Relaxed point defects in Cu2GeTeS2 (Cc)

Each is one defect in a periodic cell, named by the atoms that it adds and removes. Nearby atoms may have rearranged, and its site needn't be the most stable one. Unless it was free, the lattice is the bulk crystal's, which may come from another functional.

Cu in place of one Te atom (Cu17Ge8S16Te7, charge -1), loosely relaxed in r2SCAN:
48
Lattice="-5.5466 -5.8386 6.3885 5.5466 -5.8386 -6.3885 7.8305 -5.8386 6.43" pbc="T T T"
S 4.506 -6.781 -3.153
Ge 6.663 -6.991 -2.546
Cu 3.223 -8.488 -2.267
Cu 3.666 -4.797 -2.343
S 0.08 -10.691 0.017
S 3.336 -8.612 0.031
S 3.398 -4.808 0.005
S 6.764 -10.647 0.091
Cu 0.142 -6.958 0.107
Te 6.839 -6.903 0.1
S 0.061 -2.885 0.061
Ge 2.223 -10.49 0.656
Ge 8.913 -10.524 0.78
Cu 5.472 -8.919 0.948
Cu 2.161 -3.109 0.944
Cu 2.658 -6.714 0.994
S 5.665 -8.824 3.249
S -0.966 -8.712 3.151
S 2.266 -6.79 3.241
S 5.767 -12.712 3.28
Te 2.42 -10.599 3.29
Te -0.983 -4.678 3.332
Te 5.705 -4.739 3.302
S 2.325 -2.963 3.259
Te 9.002 -10.71 3.403
Ge 4.46 -7.005 3.839
Ge -2.203 -6.923 3.841
Cu 4.427 -14.325 4.171
Ge 7.838 -13.11 4.241
Cu 4.894 -10.797 4.164
Cu 1.099 -8.55 4.15
Cu 7.784 -8.564 4.186
Cu 1.443 -4.878 4.176
S 1.238 -8.713 6.43
S 4.564 -14.533 6.489
S 4.707 -10.714 6.463
Te -2.042 -6.9 6.487
Te 4.589 -6.926 6.479
Ge 6.965 -10.753 7.067
Ge 0.02 -10.498 7.054
Cu 3.375 -9.051 7.267
Cu 6.637 -14.911 7.366
Cu 3.762 -12.564 7.359
Cu 0.433 -6.77 7.363
Cu 7.02 -6.795 7.361
S 3.485 -8.861 9.545
S 3.464 -12.688 9.665
Cu 2.638 -10.723 10.534

Cu in place of one Te atom (Cu17Ge8S16Te7, charge -3), loosely relaxed in r2SCAN:
48
Lattice="-5.5466 -5.8386 6.3885 5.5466 -5.8386 -6.3885 7.8305 -5.8386 6.43" pbc="T T T"
S 7.971 -8.828 -3.062
S 4.554 -6.85 -3.129
Ge 6.713 -7.032 -2.503
Cu 3.271 -8.564 -2.301
Cu 3.639 -4.942 -2.256
S 6.486 -10.784 0.037
S 0.107 -10.723 0.021
S 3.328 -8.658 0.015
Te 6.889 -6.98 0.136
S 3.408 -4.896 0.085
S 0.049 -2.904 0.089
Ge 8.727 -10.101 0.436
Ge 2.238 -10.543 0.651
Cu 5.431 -8.969 0.94
Cu 2.125 -3.218 1.024
Cu 2.859 -6.807 1.122
S 5.79 -12.646 3.19
Te 9.062 -10.673 3.212
S 5.708 -8.81 3.249
Te -0.981 -4.764 3.234
Te 2.437 -10.615 3.292
S 2.351 -6.806 3.31
Te 5.732 -4.724 3.33
S -0.955 -8.829 3.354
Ge -2.203 -6.974 3.835
Ge 4.536 -7.015 3.97
Ge 7.932 -12.914 4.145
Cu 4.552 -14.285 4.24
Cu 4.925 -10.777 4.161
Cu 1.165 -8.558 4.16
Cu 7.839 -8.625 4.206
Cu 1.442 -4.875 4.18
Cu 7.145 -12.927 6.272
S 4.549 -10.522 6.431
S 1.214 -8.728 6.439
S 5.209 -14.046 6.451
Te -2.145 -7.008 6.472
Te 4.541 -6.724 6.544
Ge 6.801 -10.752 6.923
Ge 0.058 -10.545 7.079
Cu 3.802 -12.501 7.345
Cu 3.328 -8.852 7.303
Cu 0.272 -6.878 7.321
Cu 7.008 -6.787 7.369
Cu 6.749 -15.093 7.621
S 3.5 -8.824 9.556
S 3.465 -12.684 9.653
Cu 2.658 -10.714 10.521

Cu in place of one Ge atom (Cu17Ge7S16Te8, charge -3), loosely relaxed in r2SCAN:
48
Lattice="-5.5466 -5.8386 6.3885 5.5466 -5.8386 -6.3885 7.8305 -5.8386 6.43" pbc="T T T"
S 7.868 -8.795 -3.116
S 4.58 -6.817 -3.13
Ge 6.751 -6.912 -2.491
Cu 3.346 -8.499 -2.182
Cu 3.714 -4.892 -2.222
S 0.009 -10.694 0.024
S 6.742 -10.687 0.088
S 3.464 -8.708 0.063
Te 0.135 -6.994 0.117
S 3.374 -4.832 0.067
S 0.095 -2.82 0.06
Te 6.825 -6.904 0.158
Cu 2.151 -10.44 0.569
Ge 8.9 -10.517 0.664
Cu 2.605 -6.818 0.932
Cu -0.773 -0.899 0.948
Cu 5.512 -8.968 0.97
Cu 2.215 -3.053 0.95
Te 2.412 -10.621 3.18
S -0.987 -8.834 3.209
S 5.684 -12.683 3.264
Te 9.075 -10.612 3.314
S 5.689 -8.825 3.286
S 2.306 -6.833 3.258
Te -0.972 -4.764 3.296
Te 5.766 -4.774 3.285
Ge 7.834 -12.883 3.909
Ge 4.465 -7.015 3.862
Ge -2.155 -7.06 3.977
Cu 4.442 -14.413 4.145
Cu 4.786 -10.765 4.147
Cu 1.122 -8.625 4.15
Cu 7.798 -8.531 4.179
Cu 1.474 -4.896 4.161
S 4.516 -14.518 6.462
S 4.607 -10.687 6.467
S 1.248 -8.699 6.459
Te 4.594 -6.948 6.5
Te -2.119 -6.792 6.52
Ge -0.011 -10.491 7.039
Ge 6.78 -10.521 7.085
Cu 6.613 -14.889 7.345
Cu 0.325 -6.792 7.312
Cu 3.73 -12.572 7.382
Cu 3.332 -9.013 7.39
S 3.527 -12.674 9.688
S 3.529 -8.826 9.677
Cu 2.687 -10.742 10.62

Cu in place of one Ge atom (Cu17Ge7S16Te8, charge -2, atomic moments summing to 0.9 μB), loosely relaxed in r2SCAN:
48
Lattice="-5.5466 -5.8386 6.3885 5.5466 -5.8386 -6.3885 7.8305 -5.8386 6.43" pbc="T T T"
S 7.877 -8.798 -3.127
S 4.563 -6.82 -3.127
Ge 6.742 -6.923 -2.526
Cu 3.333 -8.51 -2.196
Cu 3.712 -4.892 -2.218
S 0.031 -10.715 0.071
S 6.749 -10.695 0.082
S 3.483 -8.688 0.06
Te 0.138 -6.985 0.106
Te 6.844 -6.892 0.118
S 3.402 -4.832 0.075
S 0.096 -2.838 0.056
Cu 2.162 -10.384 0.587
Ge 8.905 -10.519 0.672
Cu 2.609 -6.813 0.935
Cu 2.219 -3.058 0.939
Cu -0.79 -0.926 0.947
Cu 5.539 -8.956 0.953
Te 2.394 -10.591 3.182
S -0.992 -8.831 3.216
S 5.683 -12.676 3.264
Te 9.08 -10.617 3.319
S 5.692 -8.824 3.268
S 2.319 -6.825 3.258
Te -0.973 -4.768 3.287
Te 5.75 -4.771 3.311
Ge 7.832 -12.879 3.904
Ge 4.475 -7.018 3.873
Ge -2.161 -7.054 3.97
Cu 4.785 -10.75 4.136
Cu 4.436 -14.393 4.16
Cu 1.118 -8.603 4.152
Cu 7.797 -8.541 4.177
Cu 1.475 -4.891 4.157
S 4.53 -14.522 6.474
S 4.591 -10.687 6.452
S 1.241 -8.704 6.458
Te 4.584 -6.958 6.514
Te -2.12 -6.787 6.508
Ge 0.009 -10.499 7.052
Ge 6.765 -10.526 7.074
Cu 6.623 -14.901 7.35
Cu 0.323 -6.793 7.311
Cu 3.729 -12.574 7.38
Cu 3.319 -9.025 7.399
S 3.52 -12.678 9.685
S 3.508 -8.849 9.694
Cu 2.665 -10.769 10.649

Ge in place of one S atom (Cu16Ge9S15Te8, charge -2), loosely relaxed in r2SCAN:
48
Lattice="-5.5466 -5.8386 6.3885 5.5466 -5.8386 -6.3885 7.8305 -5.8386 6.43" pbc="T T T"
Cu 4.592 -6.379 -5.279
S 7.876 -8.788 -3.1
S 4.536 -6.756 -3.013
Ge 6.725 -6.944 -2.492
Cu 3.415 -8.616 -2.267
Cu 3.592 -4.879 -2.123
S 3.615 -8.7 0.035
S 6.713 -10.723 0.068
S 10.002 -8.763 0.131
Te 6.88 -6.838 0.127
S 3.165 -4.846 0.132
S 0.01 -2.421 0.139
Te 0.045 -7.569 0.154
Ge 2.243 -10.402 0.602
Ge 5.391 -4.681 0.625
Ge 8.815 -10.566 0.746
Cu 2.508 -6.906 0.892
Cu 5.672 -8.918 0.99
Cu 2.088 -2.98 0.964
Te -0.871 -4.787 3.128
S 2.355 -6.826 3.247
Te 5.754 -4.744 3.238
S 5.748 -12.737 3.281
Te 2.481 -10.58 3.289
S 5.755 -8.777 3.281
Te 8.97 -10.625 3.422
S -1.019 -8.823 3.392
Ge 4.51 -6.984 3.884
Ge -2.137 -6.924 3.895
Ge 7.884 -12.996 4
Cu 4.93 -10.76 4.104
Cu 4.439 -14.412 4.199
Cu 1.145 -8.552 4.154
Cu 1.48 -4.914 4.159
Cu 7.815 -8.421 4.282
Ge 7.808 -16.353 6.2
S 4.736 -10.685 6.403
S 1.204 -8.765 6.452
Te 4.525 -6.96 6.522
Te -2.03 -6.841 6.518
Ge 7.08 -10.495 6.762
Cu 3.852 -12.524 7.323
Cu 3.326 -9.148 7.265
Cu 0.406 -6.834 7.361
Cu 6.319 -15.321 7.713
S 3.64 -8.774 9.508
S 3.561 -12.68 9.611
Cu 2.721 -10.676 10.282

Ge in place of one Te atom (Cu16Ge9S16Te7, charge -2), loosely relaxed in r2SCAN:
48
Lattice="-5.5466 -5.8386 6.3885 5.5466 -5.8386 -6.3885 7.8305 -5.8386 6.43" pbc="T T T"
S 4.528 -6.828 -3.138
Ge 6.683 -7.017 -2.525
Cu 3.293 -8.56 -2.245
Cu 3.672 -4.9 -2.246
S 6.772 -10.684 0.047
S 0.064 -10.665 0.053
S 3.43 -8.69 0.063
Te 6.811 -6.909 0.107
S 3.384 -4.876 0.063
S 0.046 -2.886 0.054
Ge 0.184 -6.992 0.19
Ge 2.22 -10.494 0.642
Ge 8.924 -10.472 0.709
Cu 2.424 -6.755 0.854
Cu 2.152 -3.152 0.939
Cu -0.756 -0.937 0.929
Cu 5.53 -8.987 0.975
S -1.011 -8.823 3.245
S 2.351 -6.831 3.208
Te -0.964 -4.765 3.225
S 9.015 -14.616 3.277
S 5.72 -12.665 3.266
Te 9.04 -10.662 3.333
Te 2.391 -10.597 3.289
S 5.69 -8.828 3.275
Te 5.728 -4.751 3.284
S 2.342 -2.985 3.253
Ge -2.19 -6.99 3.843
Ge 4.49 -7.01 3.878
Cu 1.101 -8.518 4.127
Cu 1.473 -4.927 4.123
Cu 4.452 -14.357 4.154
Ge 7.81 -12.901 4.198
Cu 4.851 -10.767 4.198
Cu 7.807 -8.561 4.179
S 1.259 -8.656 6.427
S 4.62 -14.53 6.455
S 4.583 -10.659 6.491
Te -2.075 -6.925 6.49
Te 4.622 -6.897 6.522
Ge 6.826 -10.729 6.949
Ge 0.016 -10.463 7.019
Cu 6.729 -14.667 7.347
Cu 3.745 -12.615 7.332
Cu 0.39 -6.76 7.348
Cu 3.327 -8.955 7.378
S 3.48 -12.662 9.66
Cu 2.64 -10.719 10.561

Ge in place of one Cu atom (Cu15Ge9S16Te8, charge +3), loosely relaxed in r2SCAN:
48
Lattice="-5.5466 -5.8386 6.3885 5.5466 -5.8386 -6.3885 7.8305 -5.8386 6.43" pbc="T T T"
S 4.522 -6.837 -3.143
Ge 6.663 -7.02 -2.513
Cu 3.674 -4.917 -2.265
Cu 3.286 -8.541 -2.249
S 0.026 -10.69 0.037
S 6.783 -10.673 0.04
S 3.444 -8.748 0.041
S 3.42 -4.817 0.037
S 0.108 -2.827 0.017
Te -0.001 -6.956 0.105
Te 6.85 -6.939 0.113
Ge 2.129 -10.597 0.744
Ge 8.938 -10.5 0.668
Ge 2.509 -6.8 0.937
Cu 2.195 -3.115 0.94
Cu -0.778 -0.937 0.938
Cu 5.547 -8.978 0.96
S 5.692 -8.871 3.248
S 2.347 -2.953 3.241
S 5.676 -12.677 3.276
Te 2.395 -10.619 3.341
Te 9.068 -10.586 3.307
S -1.019 -8.817 3.299
S 2.328 -6.824 3.286
Te -0.956 -4.764 3.328
Te 5.727 -4.721 3.314
Ge 7.85 -12.856 3.795
Ge -2.243 -7.002 3.866
Ge 4.604 -7.024 3.872
Cu 1.498 -4.881 4.136
Cu 4.424 -14.363 4.173
Cu 4.861 -10.764 4.199
Cu 1.091 -8.549 4.152
Cu 7.77 -8.537 4.155
S 1.221 -8.662 6.444
S 4.58 -14.52 6.463
S 4.589 -10.679 6.484
Te -2.031 -6.892 6.501
Te 4.605 -6.933 6.484
Ge 0.132 -10.516 7.09
Ge 6.712 -10.388 7.15
Cu 3.749 -12.594 7.378
Cu 3.314 -8.985 7.354
Cu 0.428 -6.735 7.376
Cu 6.609 -14.904 7.461
S 3.448 -12.662 9.671
S 3.492 -8.839 9.655
Cu 2.622 -10.737 10.561

Ge in place of one Cu atom (Cu15Ge9S16Te8, charge +1), loosely relaxed in r2SCAN:
48
Lattice="-5.5466 -5.8386 6.3885 5.5466 -5.8386 -6.3885 7.8305 -5.8386 6.43" pbc="T T T"
S 4.535 -6.838 -3.167
S 7.843 -8.795 -3.124
Ge 6.671 -6.969 -2.511
Cu 3.673 -4.949 -2.265
Cu 3.34 -8.538 -2.25
S 3.496 -8.737 0.033
S 3.454 -4.798 0.022
S 0.108 -2.883 0.03
S 6.798 -10.754 0.056
S 0.093 -10.707 0.052
Te 0.152 -6.95 0.072
Te 6.821 -6.96 0.112
Ge 2.233 -10.469 0.712
Ge 8.95 -10.544 0.676
Cu 2.649 -6.777 0.751
Ge 5.564 -4.765 0.761
Cu 5.573 -9.045 0.95
Cu -0.742 -0.96 0.915
Cu 2.175 -3.155 0.982
S 2.564 -6.694 3.052
S 5.722 -8.869 3.243
S -1.205 -8.846 3.155
S 9.067 -14.655 3.327
S 5.625 -12.666 3.281
Te 9.059 -10.635 3.31
Te -0.962 -4.786 3.264
Te 2.279 -10.468 3.375
Te 5.745 -4.742 3.37
Ge -2.323 -6.986 3.841
Ge 7.799 -12.864 3.877
Ge 4.623 -7.033 3.888
Cu 4.386 -14.371 4.148
Cu 4.755 -10.728 4.141
Cu 1.505 -4.967 4.125
Cu 7.793 -8.578 4.168
Ge 0.79 -7.82 4.447
S 4.549 -14.552 6.44
S 4.602 -10.735 6.46
Te 4.634 -6.976 6.519
Te -2.108 -6.929 6.503
S 1.316 -8.81 6.722
Ge 6.755 -10.535 7.06
Cu 6.642 -14.849 7.294
Cu 3.719 -12.628 7.354
Cu 0.357 -6.82 7.364
Cu 3.457 -9.072 7.462
S 3.391 -12.659 9.646
Cu 2.644 -10.726 10.587

Ge in place of one Cu atom (Cu15Ge9S16Te8, charge +2, atomic moments summing to 0.8 μB), loosely relaxed in r2SCAN:
48
Lattice="-5.5466 -5.8386 6.3885 5.5466 -5.8386 -6.3885 7.8305 -5.8386 6.43" pbc="T T T"
S 4.533 -6.842 -3.16
Ge 6.671 -7.026 -2.512
Cu 3.7 -4.882 -2.377
Cu 3.274 -8.545 -2.292
S 3.525 -4.655 -0.104
S 0.046 -10.702 0.033
S 3.453 -8.798 -0.011
S 0.11 -2.861 0.02
S 6.762 -10.667 0.09
Te 0.03 -6.972 0.053
Te 6.817 -6.929 0.12
Ge 2.162 -10.565 0.712
Ge 8.92 -10.498 0.686
Cu -0.741 -0.954 0.931
Cu 5.515 -8.972 0.991
Ge 2.603 -6.718 0.994
Cu 2.194 -3.126 0.951
S -0.998 -8.775 3.224
S 2.344 -2.973 3.247
S 5.66 -12.675 3.267
Te 2.387 -10.614 3.332
Te 9.057 -10.591 3.315
S 5.672 -8.847 3.273
Te -0.943 -4.76 3.293
Te 5.708 -4.754 3.319
S 2.302 -6.859 3.502
Ge 7.83 -12.861 3.801
Ge -2.232 -6.988 3.855
Ge 4.544 -7.032 3.949
Cu 4.43 -14.375 4.165
Cu 4.847 -10.764 4.19
Cu 1.052 -8.604 4.216
Cu 7.768 -8.537 4.16
Cu 1.504 -4.862 4.199
S 4.555 -14.526 6.457
S 4.58 -10.694 6.478
S 1.253 -8.662 6.49
Te -2.063 -6.893 6.495
Te 4.634 -6.918 6.556
Ge 0.114 -10.487 7.081
Ge 6.721 -10.457 7.109
Cu 6.603 -14.904 7.399
Cu 3.719 -12.6 7.365
Cu 3.354 -8.989 7.367
Cu 0.385 -6.744 7.365
S 3.454 -12.674 9.661
S 3.472 -8.851 9.66
Cu 2.614 -10.761 10.554
